Relaxed crystal structures

KPtSn2 (Cmcm), relaxed in r2SCAN:
{"group": "Cmcm", "cell": {"a": 4.373, "b": 12.77, "c": 7.73}, "sites": [["K", "4c", 0, 0.046, 0.25], ["Pt", "4c", 0, 0.7782, 0.25], ["Sn", "8f", 0, 0.3353, 0.0507]]}

Ti6PtSn (Pm-3), relaxed in r2SCAN:
{"group": "Pm-3", "cell": {"a": 5.119}, "sites": [["Ti", "6f", 0.2396, 0, 0.5], ["Pt", "1a", 0, 0, 0], ["Sn", "1b", 0.5, 0.5, 0.5]]}

LaRuSn2 (Cmcm), relaxed in r2SCAN:
{"group": "Cmcm", "cell": {"a": 4.397, "b": 11.239, "c": 7.636}, "sites": [["La", "4c", 0, 0.0673, 0.25], ["Ru", "4c", 0, 0.7868, 0.25], ["Sn", "8f", 0, 0.3499, 0.0505]]}

Nb4MoSn2Si (I4/mcm), relaxed in r2SCAN:
{"group": "I4/mcm", "cell": {"a": 10.545, "c": 5.104}, "sites": [["Nb", "16k", 0.0724, 0.2113, 0], ["Mo", "4b", 0, 0.5, 0.25], ["Sn", "8h", 0.1651, 0.6651, 0], ["Si", "4a", 0, 0, 0.25]]}
